Relaxed structures: BaAg2In2

In BaAg2In2, one Ba atom in 6 was replaced by Zr or Cs. All runs used one cell of 30 atoms, in which the atoms and the lattice relaxed.

BaAg2In2 (Cmme), relaxed in r2SCAN:
{"group": "Cmme", "cell": {"a": 6.803, "b": 6.843, "c": 11.608}, "sites": [["Ag", "4a", 0.25, 0, 0], ["Ag", "4g", 0, 0.25, 0.365], ["Ba", "4g", 0, 0.25, 0.7533], ["In", "4b", 0.25, 0, 0.5], ["In", "4g", 0, 0.25, 0.121]]}

BaAg2In2 (Cmme), relaxed in PBEsol:
{"group": "Cmme", "cell": {"a": 6.701, "b": 6.744, "c": 11.497}, "sites": [["Ag", "4a", 0.25, 0, 0], ["Ag", "4g", 0, 0.25, 0.3647], ["Ba", "4g", 0, 0.25, 0.7531], ["In", "4b", 0.25, 0, 0.5], ["In", "4g", 0, 0.25, 0.1232]]}

BaAg2In2 (Cmme), relaxed in HSE12s:
{"group": "Cmme", "cell": {"a": 6.832, "b": 6.883, "c": 11.774}, "sites": [["Ag", "4a", 0.25, 0, 0], ["Ag", "4g", 0, 0.25, 0.3637], ["Ba", "4g", 0, 0.25, 0.7528], ["In", "4b", 0.25, 0, 0.5], ["In", "4g", 0, 0.25, 0.121]]}

BaAg2In2 (Cmme), relaxed in HSE06:
{"group": "Cmme", "cell": {"a": 6.827, "b": 6.875, "c": 11.726}, "sites": [["Ag", "4a", 0.25, 0, 0], ["Ag", "4g", 0, 0.25, 0.3639], ["Ba", "4g", 0, 0.25, 0.7528], ["In", "4b", 0.25, 0, 0.5], ["In", "4g", 0, 0.25, 0.1207]]}

Zr substituting for Ba in BaAg2In2 (Cmme), 1 in 6, relaxed in r2SCAN (doubtful: the cell's symmetry or starting geometry may have kept it from a lower structure):
{"group": "Cmm2", "cell": {"a": 6.786, "b": 20.164, "c": 11.536}, "sites": [["Ag", "2a", 0, 0, 0.6511], ["Ag", "2b", 0, 0.5, 0.3941], ["Ag", "4c", 0.25, 0.25, 0.0031], ["Ag", "4e", 0, 0.1648, 0.3553], ["Ag", "4e", 0, 0.3327, 0.6297], ["Ag", "8f", 0.218, 0.4232, 0.0073], ["Ba", "2b", 0, 0.5, 0.7469], ["Ba", "4e", 0, 0.1669, 0.7596], ["Ba", "4e", 0, 0.3316, 0.2468], ["In", "2a", 0, 0, 0.8903], ["In", "2b", 0, 0.5, 0.1622], ["In", "4c", 0.25, 0.25, 0.4936], ["In", "4e", 0, 0.1553, 0.1168], ["In", "4e", 0, 0.3338, 0.8754], ["In", "8f", 0.2295, 0.0835, 0.5001], ["Zr", "2a", 0, 0, 0.1657]]}

Zr substituting for Ba in BaAg2In2 (Cmme), 1 in 6, relaxed in PBEsol (doubtful: the cell's symmetry or starting geometry may have kept it from a lower structure):
{"group": "Cmm2", "cell": {"a": 6.685, "b": 19.899, "c": 11.415}, "sites": [["Ag", "2a", 0, 0, 0.6496], ["Ag", "2b", 0, 0.5, 0.3923], ["Ag", "4c", 0.25, 0.25, 0.0032], ["Ag", "4e", 0, 0.1639, 0.3542], ["Ag", "4e", 0, 0.3324, 0.6309], ["Ag", "8f", 0.2201, 0.4237, 0.0073], ["Ba", "2b", 0, 0.5, 0.747], ["Ba", "4e", 0, 0.1668, 0.7594], ["Ba", "4e", 0, 0.3315, 0.2465], ["In", "2a", 0, 0, 0.8877], ["In", "2b", 0, 0.5, 0.162], ["In", "4c", 0.25, 0.25, 0.4928], ["In", "4e", 0, 0.156, 0.1167], ["In", "4e", 0, 0.3342, 0.8748], ["In", "8f", 0.2316, 0.0837, 0.5005], ["Zr", "2a", 0, 0, 0.1732]]}

Zr substituting for Ba in BaAg2In2 (Cmme), 1 in 6, relaxed in HSE12s (doubtful: the cell's symmetry or starting geometry may have kept it from a lower structure):
{"group": "Cmm2", "cell": {"a": 6.861, "b": 20.242, "c": 11.623}, "sites": [["Ag", "2a", 0, 0, 0.6555], ["Ag", "2b", 0, 0.5, 0.396], ["Ag", "4c", 0.25, 0.25, 0.004], ["Ag", "4e", 0, 0.1645, 0.3528], ["Ag", "4e", 0, 0.3327, 0.629], ["Ag", "8f", 0.2154, 0.4232, 0.0073], ["Ba", "2b", 0, 0.5, 0.7459], ["Ba", "4e", 0, 0.1669, 0.7597], ["Ba", "4e", 0, 0.3316, 0.2471], ["In", "2a", 0, 0, 0.8943], ["In", "2b", 0, 0.5, 0.1635], ["In", "4c", 0.25, 0.25, 0.4923], ["In", "4e", 0, 0.1537, 0.1152], ["In", "4e", 0, 0.3337, 0.8746], ["In", "8f", 0.2262, 0.0833, 0.5], ["Zr", "2a", 0, 0, 0.1662]]}

Zr substituting for Ba in BaAg2In2 (Cmme), 1 in 6, relaxed in HSE06 (doubtful: the cell's symmetry or starting geometry may have kept it from a lower structure):
{"group": "Cmm2", "cell": {"a": 6.86, "b": 20.216, "c": 11.581}, "sites": [["Ag", "2a", 0, 0, 0.6542], ["Ag", "2b", 0, 0.5, 0.3985], ["Ag", "4c", 0.25, 0.25, 0.0034], ["Ag", "4e", 0, 0.1649, 0.3523], ["Ag", "4e", 0, 0.3323, 0.6292], ["Ag", "8f", 0.215, 0.4238, 0.0078], ["Ba", "2b", 0, 0.5, 0.7459], ["Ba", "4e", 0, 0.167, 0.7601], ["Ba", "4e", 0, 0.3316, 0.2467], ["In", "2a", 0, 0, 0.8931], ["In", "2b", 0, 0.5, 0.1655], ["In", "4c", 0.25, 0.25, 0.4921], ["In", "4e", 0, 0.1539, 0.1143], ["In", "4e", 0, 0.334, 0.875], ["In", "8f", 0.226, 0.084, 0.5002], ["Zr", "2a", 0, 0, 0.1646]]}

Cs substituting for Ba in BaAg2In2 (Cmme), 1 in 6, relaxed in r2SCAN:
{"group": "Cmm2", "cell": {"a": 6.818, "b": 20.533, "c": 11.724}, "sites": [["Ag", "2a", 0, 0, 0.6356], ["Ag", "2b", 0, 0.5, 0.3554], ["Ag", "4c", 0.25, 0.25, 0.0014], ["Ag", "4e", 0, 0.1676, 0.3743], ["Ag", "4e", 0, 0.3337, 0.6368], ["Ag", "8f", 0.2304, 0.0931, 0.9949], ["Ba", "2b", 0, 0.5, 0.7598], ["Ba", "4e", 0, 0.1666, 0.7493], ["Ba", "4e", 0, 0.3372, 0.2493], ["Cs", "2a", 0, 0, 0.2407], ["In", "2a", 0, 0, 0.8813], ["In", "2b", 0, 0.5, 0.0896], ["In", "4c", 0.25, 0.25, 0.5035], ["In", "4e", 0, 0.175, 0.1333], ["In", "4e", 0, 0.33, 0.8773], ["In", "8f", 0.2439, 0.4179, 0.5019]]}

Cs substituting for Ba in BaAg2In2 (Cmme), 1 in 6, relaxed in PBEsol:
{"group": "Cmm2", "cell": {"a": 6.698, "b": 20.265, "c": 11.599}, "sites": [["Ag", "2a", 0, 0, 0.6422], ["Ag", "2b", 0, 0.5, 0.3512], ["Ag", "4c", 0.25, 0.25, 0.0007], ["Ag", "4e", 0, 0.1664, 0.3751], ["Ag", "4e", 0, 0.3348, 0.6338], ["Ag", "8f", 0.2334, 0.0955, 0.9956], ["Ba", "2b", 0, 0.5, 0.7624], ["Ba", "4e", 0, 0.1656, 0.7472], ["Ba", "4e", 0, 0.3379, 0.2515], ["Cs", "2a", 0, 0, 0.238], ["In", "2a", 0, 0, 0.8861], ["In", "2b", 0, 0.5, 0.091], ["In", "4c", 0.25, 0.25, 0.503], ["In", "4e", 0, 0.1762, 0.1371], ["In", "4e", 0, 0.3285, 0.8715], ["In", "8f", 0.2458, 0.4199, 0.5017]]}

Cs substituting for Ba in BaAg2In2 (Cmme), 1 in 6, relaxed in HSE12s:
{"group": "Cmm2", "cell": {"a": 6.853, "b": 20.691, "c": 11.879}, "sites": [["Ag", "2a", 0, 0, 0.6364], ["Ag", "2b", 0, 0.5, 0.3514], ["Ag", "4c", 0.25, 0.25, 0.0015], ["Ag", "4e", 0, 0.1672, 0.3742], ["Ag", "4e", 0, 0.3336, 0.6384], ["Ag", "8f", 0.2293, 0.0937, 0.9946], ["Ba", "2b", 0, 0.5, 0.7602], ["Ba", "4e", 0, 0.1665, 0.7485], ["Ba", "4e", 0, 0.3368, 0.2499], ["Cs", "2a", 0, 0, 0.2409], ["In", "2a", 0, 0, 0.8817], ["In", "2b", 0, 0.5, 0.0868], ["In", "4c", 0.25, 0.25, 0.5038], ["In", "4e", 0, 0.1757, 0.1341], ["In", "4e", 0, 0.3296, 0.8775], ["In", "8f", 0.2415, 0.4182, 0.5021]]}

Cs substituting for Ba in BaAg2In2 (Cmme), 1 in 6, relaxed in HSE06:
{"group": "Cmm2", "cell": {"a": 6.843, "b": 20.649, "c": 11.847}, "sites": [["Ag", "2a", 0, 0, 0.6362], ["Ag", "2b", 0, 0.5, 0.3516], ["Ag", "4c", 0.25, 0.25, 0.0018], ["Ag", "4e", 0, 0.1673, 0.3744], ["Ag", "4e", 0, 0.3336, 0.6383], ["Ag", "8f", 0.2288, 0.0939, 0.9945], ["Ba", "2b", 0, 0.5, 0.7599], ["Ba", "4e", 0, 0.1666, 0.7486], ["Ba", "4e", 0, 0.3369, 0.2499], ["Cs", "2a", 0, 0, 0.2408], ["In", "2a", 0, 0, 0.8818], ["In", "2b", 0, 0.5, 0.0862], ["In", "4c", 0.25, 0.25, 0.5039], ["In", "4e", 0, 0.1758, 0.1344], ["In", "4e", 0, 0.3295, 0.8775], ["In", "8f", 0.2418, 0.4182, 0.502]]}
